Relaxed structures from a DFT study of SiBr4 adsorbed on bare RuAl(110)

They can include metastable forms and reference structures, such as a clean host or a free molecule. Learned potentials proposed many of the starting structures, and made any amorphous part.

A slab (Al32Br4Ru32Si), relaxed in r2SCAN+rVV10 with the first 32 atoms held:
69
Lattice="11.9071 0 0 -5.9535 8.4196 0 0 0 27" pbc="T T F"
Al 1.488 0 5
Al 4.465 0 5
Al 7.442 0 5
Al 10.419 0 5
Ru 0 2.105 5
Ru 2.977 2.105 5
Ru 5.954 2.105 5
Ru 8.93 2.105 5
Al -1.488 4.21 5
Al 1.488 4.21 5
Al 4.465 4.21 5
Al 7.442 4.21 5
Ru -2.977 6.315 5
Ru 0 6.315 5
Ru 2.977 6.315 5
Ru 5.954 6.315 5
Ru 0 0 7.105
Ru 2.977 0 7.105
Ru 5.954 0 7.105
Ru 8.93 0 7.105
Al -1.488 2.105 7.105
Al 1.488 2.105 7.105
Al 4.465 2.105 7.105
Al 7.442 2.105 7.105
Ru -2.977 4.21 7.105
Ru 0 4.21 7.105
Ru 2.977 4.21 7.105
Ru 5.954 4.21 7.105
Al -4.465 6.315 7.105
Al -1.488 6.315 7.105
Al 1.488 6.315 7.105
Al 4.465 6.315 7.105
Al 7.449 0.002 9.209
Al 10.41 0.001 9.212
Ru 0.015 2.105 9.176
Ru 2.973 2.106 9.186
Ru 5.941 2.106 9.178
Ru 8.933 2.106 9.188
Al -1.496 4.211 9.212
Al 1.493 4.217 9.187
Al 4.458 4.215 9.187
Al 7.45 4.21 9.209
Ru -2.977 6.305 9.2
Ru 0 6.318 9.191
Ru 2.977 6.326 9.2
Ru 5.953 6.314 9.194
Al -4.459 8.414 9.187
Al -1.495 8.416 9.187
Al -1.454 2.101 11.213
Al 7.422 2.109 11.212
Ru 2.98 0.005 11.291
Ru 5.925 0.002 11.28
Al 1.495 2.104 11.291
Al 4.449 2.111 11.268
Ru 0.031 4.213 11.277
Ru 2.973 4.208 11.29
Ru 5.927 4.216 11.276
Al -1.492 6.303 11.275
Al 1.492 6.335 11.28
Al 4.458 6.328 11.283
Al 7.451 6.298 11.285
Ru -5.919 8.414 11.271
Ru 8.93 0.019 11.394
Ru 8.936 4.194 11.392
Br 9.179 0.26 14.016
Br -2.725 3.949 14.018
Br 6.131 2.107 14.738
Si 8.311 2.105 14.975
Br 8.896 2.107 17.092

A slab (Al32Br4Ru32Si), relaxed in r2SCAN+rVV10 with the first 32 atoms held:
69
Lattice="11.9071 0 0 -5.9535 8.4196 0 0 0 27" pbc="T T F"
Al 1.488 0 5
Al 4.465 0 5
Al 7.442 0 5
Al 10.419 0 5
Ru 0 2.105 5
Ru 2.977 2.105 5
Ru 5.954 2.105 5
Ru 8.93 2.105 5
Al -1.488 4.21 5
Al 1.488 4.21 5
Al 4.465 4.21 5
Al 7.442 4.21 5
Ru -2.977 6.315 5
Ru 0 6.315 5
Ru 2.977 6.315 5
Ru 5.954 6.315 5
Ru 0 0 7.105
Ru 2.977 0 7.105
Ru 5.954 0 7.105
Ru 8.93 0 7.105
Al -1.488 2.105 7.105
Al 1.488 2.105 7.105
Al 4.465 2.105 7.105
Al 7.442 2.105 7.105
Ru -2.977 4.21 7.105
Ru 0 4.21 7.105
Ru 2.977 4.21 7.105
Ru 5.954 4.21 7.105
Al -4.465 6.315 7.105
Al -1.488 6.315 7.105
Al 1.488 6.315 7.105
Al 4.465 6.315 7.105
Al 1.482 0.007 9.187
Al 4.475 0 9.212
Al 7.434 -0.001 9.209
Al 10.426 0.005 9.187
Ru 0 2.116 9.2
Ru 2.977 2.106 9.194
Ru 5.954 2.095 9.201
Ru 8.93 2.103 9.191
Al -1.482 4.209 9.212
Al 1.481 4.21 9.209
Al 4.471 4.205 9.187
Al 7.438 4.203 9.187
Ru -2.991 6.315 9.177
Ru -0.003 6.314 9.188
Ru 2.989 6.315 9.178
Ru 5.957 6.314 9.185
Al -1.522 6.321 11.215
Al 1.508 6.311 11.211
Ru 2.943 0.006 11.271
Ru 8.957 0 11.279
Al -1.486 2.117 11.275
Al 1.48 2.123 11.285
Al 4.471 2.093 11.283
Al 7.438 2.088 11.28
Ru 3.004 4.206 11.277
Ru 5.957 4.213 11.289
Ru 8.9 4.209 11.278
Al 4.482 6.312 11.268
Al 7.436 6.317 11.291
Ru 5.952 8.417 11.292
Ru -0.007 4.226 11.391
Ru 0.001 8.403 11.395
Br -0.248 4.471 14.02
Br -0.238 8.158 14.018
Br 2.806 6.307 14.745
Si 0.625 6.312 14.977
Br 0.04 6.315 17.095

A slab (Al32Br4Ru32Si), relaxed in r2SCAN+rVV10 with the first 32 atoms held:
69
Lattice="11.9071 0 0 -5.9535 8.4196 0 0 0 27" pbc="T T F"
Al 1.488 0 5
Al 4.465 0 5
Al 7.442 0 5
Al 10.419 0 5
Ru 0 2.105 5
Ru 2.977 2.105 5
Ru 5.954 2.105 5
Ru 8.93 2.105 5
Al -1.488 4.21 5
Al 1.488 4.21 5
Al 4.465 4.21 5
Al 7.442 4.21 5
Ru -2.977 6.315 5
Ru 0 6.315 5
Ru 2.977 6.315 5
Ru 5.954 6.315 5
Ru 0 0 7.105
Ru 2.977 0 7.105
Ru 5.954 0 7.105
Ru 8.93 0 7.105
Al -1.488 2.105 7.105
Al 1.488 2.105 7.105
Al 4.465 2.105 7.105
Al 7.442 2.105 7.105
Ru -2.977 4.21 7.105
Ru 0 4.21 7.105
Ru 2.977 4.21 7.105
Ru 5.954 4.21 7.105
Al -4.465 6.315 7.105
Al -1.488 6.315 7.105
Al 1.488 6.315 7.105
Al 4.465 6.315 7.105
Al 1.492 0.004 9.181
Al 4.462 0.011 9.215
Al 7.438 0.002 9.184
Ru -0.006 2.121 9.201
Ru 2.972 2.106 9.182
Ru 5.957 2.103 9.183
Ru 8.937 2.117 9.203
Al -1.49 4.209 9.249
Al 1.496 4.209 9.193
Al 4.465 4.205 9.191
Al 7.435 4.204 9.191
Ru -2.974 6.306 9.222
Ru -0.007 6.306 9.221
Ru 2.976 6.315 9.192
Ru 5.956 6.313 9.191
Al 4.468 8.417 9.165
Al 1.494 2.037 11.247
Al 7.437 2.021 11.248
Al 4.462 2.184 11.234
Ru 3.003 0.039 11.34
Ru 5.914 0.032 11.333
Al 10.421 2.09 11.251
Ru 2.933 4.186 11.296
Ru 5.998 4.177 11.29
Al -1.494 6.239 11.275
Al 4.474 6.262 11.265
Al -4.46 6.404 11.28
Al 1.481 6.411 11.279
Ru 3.015 8.402 11.259
Ru 5.926 8.408 11.26
Ru 0.071 4.178 11.515
Ru 8.853 4.172 11.517
Si -1.491 3.99 13.112
Br 1.71 4.873 13.431
Br 7.219 4.875 13.434
Br -1.496 7.802 13.394
Br -1.489 4.035 15.313

A slab (Al32Br4Ru32Si), relaxed in rev-vdW-DF2 with the first 32 atoms held:
69
Lattice="11.9714 0 0 -5.9857 8.465 0 0 0 27.1458" pbc="T T F"
Al 1.496 0 5.027
Al 4.489 0 5.027
Al 7.482 0 5.027
Al 10.475 0 5.027
Ru 0 2.116 5.027
Ru 2.993 2.116 5.027
Ru 5.986 2.116 5.027
Ru 8.978 2.116 5.027
Al -1.496 4.233 5.027
Al 1.496 4.233 5.027
Al 4.489 4.233 5.027
Al 7.482 4.233 5.027
Ru -2.993 6.349 5.027
Ru 0 6.349 5.027
Ru 2.993 6.349 5.027
Ru 5.986 6.349 5.027
Ru 0 0 7.143
Ru 2.993 0 7.143
Ru 5.986 0 7.143
Ru 8.978 0 7.143
Al -1.496 2.116 7.143
Al 1.496 2.116 7.143
Al 4.489 2.116 7.143
Al 7.482 2.116 7.143
Ru -2.993 4.233 7.143
Ru 0 4.233 7.143
Ru 2.993 4.233 7.143
Ru 5.986 4.233 7.143
Al -4.489 6.349 7.143
Al -1.496 6.349 7.143
Al 1.496 6.349 7.143
Al 4.489 6.349 7.143
Al 1.496 -0.001 9.229
Ru 0.006 2.114 9.235
Ru 2.987 2.114 9.236
Ru 5.98 2.105 9.238
Ru 8.984 2.105 9.237
Al -1.496 4.233 9.233
Al 1.495 4.24 9.224
Al 4.489 4.233 9.232
Al 7.483 4.225 9.224
Ru -2.997 6.351 9.236
Ru -0.003 6.361 9.242
Ru 2.997 6.361 9.243
Ru 5.99 6.35 9.237
Al 4.496 -0.001 9.25
Al 10.469 0 9.25
Al 1.497 8.463 9.294
Al -1.484 2.134 11.343
Al 4.476 2.139 11.346
Al 7.483 2.09 11.315
Ru 0.013 4.231 11.325
Ru 2.975 4.232 11.319
Ru 6.002 4.231 11.319
Ru 8.966 4.231 11.325
Al -1.506 6.327 11.349
Al 1.495 6.368 11.341
Ru -5.968 8.462 11.322
Ru -3.009 8.463 11.322
Ru 5.937 0.002 11.432
Ru 9.027 -0.001 11.432
Al 1.496 2.112 11.376
Al -4.489 6.349 11.372
Al 4.5 6.324 11.354
Br -0.345 8.414 14.057
Br 3.329 8.406 14.055
Br 7.484 3.041 14.677
Si 7.48 0.847 15.06
Br 7.475 0.377 17.229

A slab (Al32Br4Ru32Si), relaxed in vdW-DF2 with the first 32 atoms held:
69
Lattice="12.2309 0 0 -6.1155 8.6486 0 0 0 27.7344" pbc="T T F"
Al 1.528 0 5.136
Al 4.586 0 5.136
Al 7.644 0 5.136
Al 10.702 0 5.136
Ru 0 2.162 5.136
Ru 3.058 2.162 5.136
Ru 6.116 2.162 5.136
Ru 9.173 2.162 5.136
Al -1.529 4.324 5.136
Al 1.529 4.324 5.136
Al 4.586 4.324 5.136
Al 7.644 4.324 5.136
Ru -3.058 6.487 5.136
Ru 0 6.487 5.136
Ru 3.058 6.487 5.136
Ru 6.116 6.487 5.136
Ru 0 0 7.298
Ru 3.058 0 7.298
Ru 6.116 0 7.298
Ru 9.173 0 7.298
Al -1.528 2.162 7.298
Al 1.529 2.162 7.298
Al 4.586 2.162 7.298
Al 7.644 2.162 7.298
Ru -3.058 4.324 7.298
Ru 0 4.324 7.298
Ru 3.058 4.324 7.298
Ru 6.116 4.324 7.298
Al -4.586 6.487 7.298
Al -1.528 6.487 7.298
Al 1.529 6.487 7.298
Al 4.586 6.487 7.298
Al 1.529 0 9.427
Al 4.596 0 9.449
Al 10.693 0 9.45
Ru 0.004 2.16 9.433
Ru 3.054 2.159 9.434
Ru 6.111 2.152 9.434
Ru 9.177 2.152 9.434
Al -1.529 4.325 9.43
Al 1.528 4.33 9.425
Al 4.587 4.325 9.43
Al 7.645 4.32 9.425
Ru -3.061 6.49 9.434
Ru -0.002 6.497 9.438
Ru 3.061 6.498 9.438
Ru 6.119 6.49 9.434
Al 1.529 8.647 9.489
Al 7.645 2.148 11.558
Al -1.519 2.178 11.586
Al 1.529 2.161 11.617
Al 4.576 2.182 11.589
Ru 0.007 4.322 11.575
Ru 3.047 4.323 11.571
Ru 6.127 4.323 11.571
Ru 9.166 4.325 11.576
Al -4.587 6.485 11.615
Al -1.537 6.469 11.59
Al 1.528 6.495 11.579
Al 4.597 6.466 11.594
Ru -6.101 8.648 11.572
Ru -3.071 8.647 11.572
Ru 6.078 0.001 11.664
Ru 3.095 8.647 11.664
Br -0.334 8.589 14.583
Br 3.393 8.577 14.578
Br 7.657 3.038 15.415
Si 7.649 0.787 15.655
Br 7.649 0.178 17.832

A slab (Al32Br4Ru32Si), relaxed in rev-vdW-DF2 with the first 32 atoms held:
69
Lattice="11.9714 0 0 -5.9857 8.465 0 0 0 27.1458" pbc="T T F"
Al 1.496 0 5.027
Al 4.489 0 5.027
Al 7.482 0 5.027
Al 10.475 0 5.027
Ru 0 2.116 5.027
Ru 2.993 2.116 5.027
Ru 5.986 2.116 5.027
Ru 8.978 2.116 5.027
Al -1.496 4.233 5.027
Al 1.496 4.233 5.027
Al 4.489 4.233 5.027
Al 7.482 4.233 5.027
Ru -2.993 6.349 5.027
Ru 0 6.349 5.027
Ru 2.993 6.349 5.027
Ru 5.986 6.349 5.027
Ru 0 0 7.143
Ru 2.993 0 7.143
Ru 5.986 0 7.143
Ru 8.978 0 7.143
Al -1.496 2.116 7.143
Al 1.496 2.116 7.143
Al 4.489 2.116 7.143
Al 7.482 2.116 7.143
Ru -2.993 4.233 7.143
Ru 0 4.233 7.143
Ru 2.993 4.233 7.143
Ru 5.986 4.233 7.143
Al -4.489 6.349 7.143
Al -1.496 6.349 7.143
Al 1.496 6.349 7.143
Al 4.489 6.349 7.143
Al 10.481 0.003 9.232
Ru 0.002 2.11 9.237
Ru 2.993 2.122 9.237
Ru 5.991 2.115 9.249
Ru 8.975 2.111 9.247
Al -1.475 4.229 9.19
Al 1.496 4.238 9.223
Ru 2.99 6.342 9.232
Ru -0.004 6.358 9.239
Al 1.492 8.454 9.233
Al 1.514 0.014 9.286
Al 4.488 4.238 9.255
Al 7.458 4.225 9.265
Ru 5.994 6.346 9.25
Ru -3.005 6.354 9.255
Al -1.521 8.457 9.281
Al 4.477 2.115 11.275
Al 7.461 2.071 11.342
Al 1.516 2.182 11.329
Ru -2.972 4.204 11.336
Ru -0.002 4.241 11.287
Al -1.525 6.305 11.35
Al 7.483 6.315 11.32
Al 4.508 6.427 11.314
Ru 2.987 8.458 11.3
Ru 0.028 0.048 11.374
Al -1.483 2.103 11.385
Ru 3.017 4.261 11.386
Al 1.489 6.352 11.372
Ru -0.026 8.419 11.374
Ru 2.992 0.02 11.61
Ru 5.932 4.228 11.588
Si 7.662 4.171 13.126
Br 4.703 0.549 13.517
Br -4.702 7.908 13.522
Br 4.282 4.339 13.576
Br 7.648 4.085 15.356

A slab (Al32Br4Ru32Si), relaxed in vdW-DF2 with the first 32 atoms held:
69
Lattice="12.2309 0 0 -6.1155 8.6486 0 0 0 27.7344" pbc="T T F"
Al 1.528 0 5.136
Al 4.586 0 5.136
Al 7.644 0 5.136
Al 10.702 0 5.136
Ru 0 2.162 5.136
Ru 3.058 2.162 5.136
Ru 6.116 2.162 5.136
Ru 9.173 2.162 5.136
Al -1.529 4.324 5.136
Al 1.529 4.324 5.136
Al 4.586 4.324 5.136
Al 7.644 4.324 5.136
Ru -3.058 6.487 5.136
Ru 0 6.487 5.136
Ru 3.058 6.487 5.136
Ru 6.116 6.487 5.136
Ru 0 0 7.298
Ru 3.058 0 7.298
Ru 6.116 0 7.298
Ru 9.173 0 7.298
Al -1.528 2.162 7.298
Al 1.529 2.162 7.298
Al 4.586 2.162 7.298
Al 7.644 2.162 7.298
Ru -3.058 4.324 7.298
Ru 0 4.324 7.298
Ru 3.058 4.324 7.298
Ru 6.116 4.324 7.298
Al -4.586 6.487 7.298
Al -1.528 6.487 7.298
Al 1.529 6.487 7.298
Al 4.586 6.487 7.298
Al 10.706 0.003 9.443
Ru 0.004 2.148 9.426
Ru 3.053 2.156 9.43
Ru 6.12 2.167 9.448
Ru 9.167 2.16 9.446
Al -1.501 4.317 9.387
Al 1.527 4.332 9.428
Ru -0.004 6.502 9.427
Ru 3.055 6.477 9.428
Ru 6.121 6.478 9.447
Al 1.524 8.638 9.444
Al 1.541 0.008 9.492
Al 4.58 4.331 9.456
Al 7.619 4.317 9.472
Ru -3.064 6.501 9.452
Al -1.545 8.642 9.487
Al 4.562 2.147 11.482
Al 1.557 2.239 11.549
Ru -0.008 4.327 11.536
Al 7.643 6.455 11.524
Al 4.607 6.587 11.547
Ru 0.063 0.03 11.637
Al -1.508 2.137 11.614
Al 7.612 2.111 11.579
Ru 9.185 4.301 11.601
Ru 3.094 4.351 11.639
Al -1.552 6.433 11.564
Al 1.517 6.491 11.6
Ru -0.055 8.62 11.642
Ru 3.046 8.646 11.558
Ru 6.052 4.326 11.899
Ru 3.06 0.015 11.985
Si 7.836 4.28 13.43
Br 4.881 0.246 13.982
Br 4.312 4.317 13.983
Br -4.878 8.439 13.991
Br 7.901 4.246 15.698
